Relaxed structures: NiAl(110) on Al2O3(01−12) (corundum structure)

The metal film is strained to fit the substrate, and the learned potential PET-MAD placed it. DFT then relaxed the substrate's upper half and the film's two nearest planes, with the rest of the film rigid.

The substrate's slab alone (36 Al and 54 O atoms), relaxed in r2SCAN+rVV10:
90
Lattice="0 5.1205 0 -14.2563 0 0 0 0 28.0917" pbc="T T F"
O -13.491 1.453 5.5
O -8.739 1.453 5.5
O -3.987 1.453 5.5
O -12.646 4.013 5.5
O -7.894 4.013 5.5
O -3.142 4.013 5.5
Al -12.015 0.559 5.905
Al -7.263 0.559 5.905
Al -2.511 0.559 5.905
Al -14.122 3.12 5.905
Al -9.37 3.12 5.905
Al -4.618 3.12 5.905
O -10.951 2.035 6.42
O -6.199 2.035 6.42
O -1.447 2.035 6.42
O -10.434 4.595 6.42
O -5.682 4.595 6.42
O -0.93 4.595 6.42
Al -9.52 0.916 7.186
Al -4.768 0.916 7.186
Al -0.016 0.916 7.186
Al -11.865 3.477 7.186
Al -7.113 3.477 7.186
Al -2.361 3.477 7.186
O -12.614 0.176 7.635
O -7.862 0.176 7.635
O -3.11 0.176 7.635
O -13.524 2.736 7.635
O -8.771 2.736 7.635
O -4.019 2.736 7.635
O -10.242 1.002 8.912
O -5.49 1.002 8.912
O -0.738 1.002 8.912
O -11.143 3.562 8.912
O -6.391 3.562 8.912
O -1.639 3.562 8.912
Al -11.883 0.23 9.304
Al -7.13 0.23 9.304
Al -2.378 0.23 9.304
Al -14.255 2.791 9.304
Al -9.502 2.791 9.304
Al -4.75 2.791 9.304
O -12.8 1.672 9.998
O -8.048 1.672 9.998
O -3.296 1.672 9.998
O -13.336 4.233 9.999
O -8.584 4.233 9.999
O -3.832 4.233 9.999
Al -14.255 0.554 10.691
Al -9.502 0.554 10.691
Al -4.75 0.554 10.691
Al -11.882 3.115 10.691
Al -7.13 3.115 10.691
Al -2.378 3.115 10.691
O -10.242 2.343 11.082
O -5.49 2.343 11.082
O -0.738 2.343 11.082
O -11.143 4.903 11.082
O -6.391 4.903 11.082
O -1.639 4.903 11.082
O -13.524 0.609 12.359
O -8.772 0.609 12.359
O -4.02 0.609 12.359
O -12.613 3.169 12.359
O -7.861 3.169 12.359
O -3.109 3.169 12.359
Al -9.52 2.429 12.808
Al -4.768 2.429 12.808
Al -0.016 2.429 12.808
Al -11.865 4.989 12.808
Al -7.113 4.989 12.808
Al -2.361 4.989 12.808
O -10.951 1.31 13.573
O -6.199 1.31 13.573
O -1.447 1.31 13.573
O -10.434 3.87 13.573
O -5.682 3.87 13.573
O -0.93 3.87 13.573
Al -14.122 0.226 14.088
Al -9.37 0.226 14.088
Al -4.618 0.226 14.088
Al -12.015 2.786 14.088
Al -7.263 2.786 14.088
Al -2.511 2.786 14.088
O -13.491 1.893 14.493
O -8.739 1.893 14.493
O -3.987 1.893 14.493
O -12.646 4.453 14.493
O -7.894 4.453 14.493
O -3.142 4.453 14.493

The strained film alone (24 Al and 24 Ni atoms), relaxed in r2SCAN+rVV10:
48
Lattice="0 5.1205 0 -14.2563 0 0 0 0 28.0917" pbc="T T F"
Al -10.975 0.701 16.793
Al -3.846 0.701 16.793
Al -8.599 2.408 16.793
Al -1.47 2.408 16.793
Al -13.351 4.115 16.793
Al -6.223 4.115 16.793
Ni -13.351 1.554 16.946
Ni -6.223 1.554 16.946
Ni -10.975 3.261 16.946
Ni -3.847 3.261 16.946
Ni -8.599 4.968 16.946
Ni -1.471 4.968 16.946
Al -7.41 0.701 18.823
Al -0.282 0.701 18.823
Al -12.163 2.408 18.823
Al -5.035 2.408 18.823
Al -9.787 4.115 18.823
Al -2.658 4.115 18.823
Ni -9.787 1.555 18.851
Ni -2.658 1.555 18.851
Ni -7.41 3.261 18.851
Ni -0.282 3.261 18.851
Ni -12.163 4.968 18.851
Ni -5.035 4.968 18.851
Al -10.974 0.701 20.804
Al -3.846 0.701 20.804
Ni -13.35 1.555 20.804
Ni -6.222 1.555 20.804
Al -8.598 2.408 20.804
Al -1.47 2.408 20.804
Ni -10.974 3.262 20.804
Ni -3.846 3.262 20.804
Al -13.35 4.115 20.804
Al -6.222 4.115 20.804
Ni -8.598 4.968 20.804
Ni -1.47 4.968 20.804
Al -7.41 0.701 22.825
Al -0.282 0.701 22.825
Ni -9.786 1.555 22.825
Ni -2.658 1.555 22.825
Al -12.162 2.408 22.825
Al -5.034 2.408 22.825
Ni -7.41 3.261 22.825
Ni -0.282 3.261 22.825
Al -9.786 4.115 22.825
Al -2.658 4.115 22.825
Ni -12.162 4.968 22.825
Ni -5.034 4.968 22.825
